Relaxed structures from a DFT study of Al(CH3)Cl adsorbed on Al-terminated Al3Ti(110)

They can include metastable forms and reference structures, such as a clean host or a free molecule. Learned potentials proposed many of the starting structures, and made any amorphous part.

A slab (Al67CClH3Ti18), relaxed in rev-vdW-DF2 with the first 48 atoms held:
90
Lattice="10.842 0 0 -2.7105 12.9145 0 0 0 25" pbc="T T F"
Al 1.355 2.152 6
Al 4.066 2.152 6
Al 6.776 2.152 6
Al 9.487 2.152 6
Al -1.355 6.457 6
Al 1.355 6.457 6
Al 4.066 6.457 6
Al 6.776 6.457 6
Al -1.355 10.762 6
Al 1.355 10.762 6
Al 4.066 10.762 6
Al 6.776 10.762 6
Al 0 0 7.355
Ti 2.711 0 7.355
Al 5.421 0 7.355
Ti 8.132 0 7.355
Ti 0 4.305 7.355
Al 2.71 4.305 7.355
Ti 5.421 4.305 7.355
Al 8.132 4.305 7.355
Al 0 8.61 7.355
Ti 2.711 8.61 7.355
Al 5.421 8.61 7.355
Ti 8.131 8.61 7.355
Al 1.355 2.152 8.71
Al 4.066 2.152 8.71
Al 6.776 2.152 8.71
Al 9.487 2.152 8.71
Al -1.355 6.457 8.71
Al 1.355 6.457 8.71
Al 4.066 6.457 8.71
Al 6.776 6.457 8.71
Al -1.355 10.762 8.71
Al 1.355 10.762 8.71
Al 4.066 10.762 8.71
Al 6.776 10.762 8.71
Ti 0 0 10.066
Al 2.711 0 10.066
Ti 5.421 0 10.066
Al 8.132 0 10.066
Al 0 4.305 10.066
Ti 2.71 4.305 10.066
Al 5.421 4.305 10.066
Ti 8.132 4.305 10.066
Ti 0 8.61 10.066
Al 2.711 8.61 10.066
Ti 5.421 8.61 10.066
Al 8.131 8.61 10.066
Al 1.35 2.153 11.418
Al 4.065 2.151 11.382
Al 6.776 2.15 11.407
Al 9.483 2.157 11.392
Al -1.355 6.464 11.38
Al 1.351 6.454 11.419
Al 4.059 6.455 11.41
Al 6.773 6.458 11.407
Al -1.354 10.764 11.41
Al 1.356 10.762 11.409
Al 4.068 10.758 11.408
Al 6.776 10.763 11.406
Ti 2.721 0.007 12.779
Ti -0.02 4.296 12.801
Ti 5.415 4.303 12.781
Ti 2.705 8.601 12.793
Ti 8.124 8.618 12.782
Ti 5.423 12.912 12.777
Al 2.71 4.268 12.927
Al 8.102 4.316 12.923
Al 0.014 0.024 12.984
Al -0.003 8.609 12.977
Al 5.412 8.611 12.968
Al 2.72 12.896 12.956
Al 4.105 2.136 14.018
Al 9.437 2.122 14.009
Al 9.434 6.499 14
Al 6.772 2.154 14.062
Al 1.356 6.438 14.063
Al 4.055 6.443 14.064
Al 6.751 6.455 14.06
Al -1.35 10.774 14.064
Al 1.348 10.765 14.063
Al 4.064 10.76 14.065
Al 6.779 10.765 14.057
Al 1.41 2.127 14.164
Al -0.19 4.22 15.478
Cl 1.379 2.7 16.472
H 8.753 5.301 16.899
C 9.693 4.768 17.113
H 9.454 3.885 17.727
H -0.517 5.435 17.724

A slab (Al67CClH3Ti18), relaxed in rev-vdW-DF2 with the first 48 atoms held:
90
Lattice="10.842 0 0 -2.7105 12.9145 0 0 0 25" pbc="T T F"
Al 1.355 2.152 6
Al 4.066 2.152 6
Al 6.776 2.152 6
Al 9.487 2.152 6
Al -1.355 6.457 6
Al 1.355 6.457 6
Al 4.066 6.457 6
Al 6.776 6.457 6
Al -1.355 10.762 6
Al 1.355 10.762 6
Al 4.066 10.762 6
Al 6.776 10.762 6
Al 0 0 7.355
Ti 2.711 0 7.355
Al 5.421 0 7.355
Ti 8.132 0 7.355
Ti 0 4.305 7.355
Al 2.71 4.305 7.355
Ti 5.421 4.305 7.355
Al 8.132 4.305 7.355
Al 0 8.61 7.355
Ti 2.711 8.61 7.355
Al 5.421 8.61 7.355
Ti 8.131 8.61 7.355
Al 1.355 2.152 8.71
Al 4.066 2.152 8.71
Al 6.776 2.152 8.71
Al 9.487 2.152 8.71
Al -1.355 6.457 8.71
Al 1.355 6.457 8.71
Al 4.066 6.457 8.71
Al 6.776 6.457 8.71
Al -1.355 10.762 8.71
Al 1.355 10.762 8.71
Al 4.066 10.762 8.71
Al 6.776 10.762 8.71
Ti 0 0 10.066
Al 2.711 0 10.066
Ti 5.421 0 10.066
Al 8.132 0 10.066
Al 0 4.305 10.066
Ti 2.71 4.305 10.066
Al 5.421 4.305 10.066
Ti 8.132 4.305 10.066
Ti 0 8.61 10.066
Al 2.711 8.61 10.066
Ti 5.421 8.61 10.066
Al 8.131 8.61 10.066
Al 4.069 2.148 11.392
Al 1.361 2.152 11.418
Al 6.777 2.154 11.407
Al 9.487 2.153 11.382
Al 1.354 6.455 11.41
Al 4.066 6.456 11.406
Al 6.774 6.461 11.408
Al 9.485 6.458 11.409
Al -1.351 10.766 11.419
Al 1.356 10.756 11.379
Al 4.069 10.761 11.407
Al 6.783 10.764 11.41
Ti 2.731 0.009 12.802
Ti 8.137 0.002 12.781
Ti -0.011 4.298 12.779
Ti 5.419 4.308 12.777
Ti 2.718 8.601 12.782
Ti 8.137 8.619 12.793
Al 0.001 0.037 12.927
Al 2.739 12.903 12.923
Al 2.697 4.28 12.984
Al 8.122 4.323 12.956
Al 0.003 8.61 12.977
Al 5.429 8.608 12.968
Al 4.115 2.182 14.009
Al 9.447 2.169 14.018
Al 1.408 10.72 13.999
Al 6.781 2.151 14.061
Al 1.35 6.445 14.064
Al -1.348 6.454 14.063
Al 4.063 6.454 14.057
Al 6.778 6.459 14.065
Al -1.357 10.781 14.063
Al 4.09 10.764 14.06
Al 6.787 10.776 14.064
Al 1.299 2.18 14.162
Al 2.896 0.084 15.478
Cl 1.333 1.614 16.471
H 2.047 11.871 16.916
C 1.127 12.442 17.12
H 4.109 0.409 17.722
H 0.47 11.808 17.739

A slab (Al67CClH3Ti18), relaxed in rev-vdW-DF2 with the first 48 atoms held:
90
Lattice="10.842 0 0 -2.7105 12.9145 0 0 0 25" pbc="T T F"
Al 1.355 2.152 6
Al 4.066 2.152 6
Al 6.776 2.152 6
Al 9.487 2.152 6
Al -1.355 6.457 6
Al 1.355 6.457 6
Al 4.066 6.457 6
Al 6.776 6.457 6
Al -1.355 10.762 6
Al 1.355 10.762 6
Al 4.066 10.762 6
Al 6.776 10.762 6
Al 0 0 7.355
Ti 2.711 0 7.355
Al 5.421 0 7.355
Ti 8.132 0 7.355
Ti 0 4.305 7.355
Al 2.71 4.305 7.355
Ti 5.421 4.305 7.355
Al 8.132 4.305 7.355
Al 0 8.61 7.355
Ti 2.711 8.61 7.355
Al 5.421 8.61 7.355
Ti 8.131 8.61 7.355
Al 1.355 2.152 8.71
Al 4.066 2.152 8.71
Al 6.776 2.152 8.71
Al 9.487 2.152 8.71
Al -1.355 6.457 8.71
Al 1.355 6.457 8.71
Al 4.066 6.457 8.71
Al 6.776 6.457 8.71
Al -1.355 10.762 8.71
Al 1.355 10.762 8.71
Al 4.066 10.762 8.71
Al 6.776 10.762 8.71
Ti 0 0 10.066
Al 2.711 0 10.066
Ti 5.421 0 10.066
Al 8.132 0 10.066
Al 0 4.305 10.066
Ti 2.71 4.305 10.066
Al 5.421 4.305 10.066
Ti 8.132 4.305 10.066
Ti 0 8.61 10.066
Al 2.711 8.61 10.066
Ti 5.421 8.61 10.066
Al 8.131 8.61 10.066
Al 1.355 2.15 11.407
Al 4.062 2.157 11.393
Al 6.771 2.153 11.418
Al 9.486 2.152 11.382
Al 1.352 6.458 11.407
Al 4.066 6.464 11.379
Al 6.772 6.454 11.418
Al 9.48 6.455 11.41
Al -1.353 10.758 11.408
Al 1.355 10.763 11.406
Al 4.067 10.764 11.41
Al 6.778 10.762 11.409
Ti 8.143 0.007 12.779
Ti -0.005 4.303 12.781
Ti 5.402 4.296 12.801
Ti 2.703 8.618 12.782
Ti 8.127 8.601 12.793
Ti 0.003 12.912 12.777
Al 2.682 4.317 12.923
Al 8.132 4.268 12.927
Al 5.435 0.025 12.984
Al -0.008 8.611 12.968
Al 5.418 8.609 12.977
Al -2.7 12.896 12.956
Al 4.018 2.124 14.01
Al 9.527 2.135 14.018
Al 4.014 6.499 13.999
Al 1.352 2.154 14.062
Al 6.779 6.439 14.063
Al 9.477 6.443 14.064
Al 1.331 6.455 14.061
Al -1.357 10.761 14.065
Al 1.358 10.765 14.057
Al 4.071 10.774 14.064
Al 6.769 10.766 14.063
Al 6.833 2.125 14.163
Al 5.241 4.224 15.478
Cl 6.802 2.691 16.471
H 3.397 5.374 16.923
C 4.309 4.79 17.123
H 4.027 3.91 17.724
H 4.977 5.412 17.741

A slab (Al67CClH3Ti18), relaxed in rev-vdW-DF2 with the first 48 atoms held:
90
Lattice="10.842 0 0 -2.7105 12.9145 0 0 0 25" pbc="T T F"
Al 1.355 2.152 6
Al 4.066 2.152 6
Al 6.776 2.152 6
Al 9.487 2.152 6
Al -1.355 6.457 6
Al 1.355 6.457 6
Al 4.066 6.457 6
Al 6.776 6.457 6
Al -1.355 10.762 6
Al 1.355 10.762 6
Al 4.066 10.762 6
Al 6.776 10.762 6
Al 0 0 7.355
Ti 2.711 0 7.355
Al 5.421 0 7.355
Ti 8.132 0 7.355
Ti 0 4.305 7.355
Al 2.71 4.305 7.355
Ti 5.421 4.305 7.355
Al 8.132 4.305 7.355
Al 0 8.61 7.355
Ti 2.711 8.61 7.355
Al 5.421 8.61 7.355
Ti 8.131 8.61 7.355
Al 1.355 2.152 8.71
Al 4.066 2.152 8.71
Al 6.776 2.152 8.71
Al 9.487 2.152 8.71
Al -1.355 6.457 8.71
Al 1.355 6.457 8.71
Al 4.066 6.457 8.71
Al 6.776 6.457 8.71
Al -1.355 10.762 8.71
Al 1.355 10.762 8.71
Al 4.066 10.762 8.71
Al 6.776 10.762 8.71
Ti 0 0 10.066
Al 2.711 0 10.066
Ti 5.421 0 10.066
Al 8.132 0 10.066
Al 0 4.305 10.066
Ti 2.71 4.305 10.066
Al 5.421 4.305 10.066
Ti 8.132 4.305 10.066
Ti 0 8.61 10.066
Al 2.711 8.61 10.066
Ti 5.421 8.61 10.066
Al 8.131 8.61 10.066
Al 1.354 2.153 11.409
Al 4.064 2.151 11.41
Al 6.776 2.151 11.406
Al 9.485 2.156 11.408
Al -1.348 6.459 11.41
Al 1.36 6.461 11.418
Al 4.066 6.451 11.38
Al 6.78 6.456 11.407
Al -1.355 10.763 11.382
Al 1.36 10.762 11.418
Al 4.069 10.757 11.392
Al 6.777 10.764 11.407
Ti 8.129 0.002 12.777
Ti 0.005 4.314 12.793
Ti 5.428 4.296 12.783
Ti 2.73 8.619 12.802
Ti 8.137 8.612 12.781
Ti -0.011 12.907 12.779
Al 0 8.647 12.927
Al 5.45 8.598 12.923
Al 10.832 0.018 12.956
Al 2.714 4.306 12.977
Al 8.14 4.303 12.968
Al 2.697 12.89 12.984
Al 4.118 6.416 14
Al -1.396 10.779 14.018
Al 4.114 10.791 14.009
Al 1.362 2.149 14.063
Al 4.06 2.14 14.064
Al 6.774 2.149 14.056
Al 9.488 2.154 14.065
Al -1.345 6.471 14.064
Al 1.353 6.476 14.063
Al 6.801 6.459 14.06
Al 6.78 10.76 14.062
Al 1.299 10.789 14.164
Al 2.893 8.695 15.478
Cl 1.331 10.226 16.472
H 4.761 7.577 16.913
C 3.837 8.138 17.119
H 3.185 7.495 17.733
H 4.099 9.019 17.726
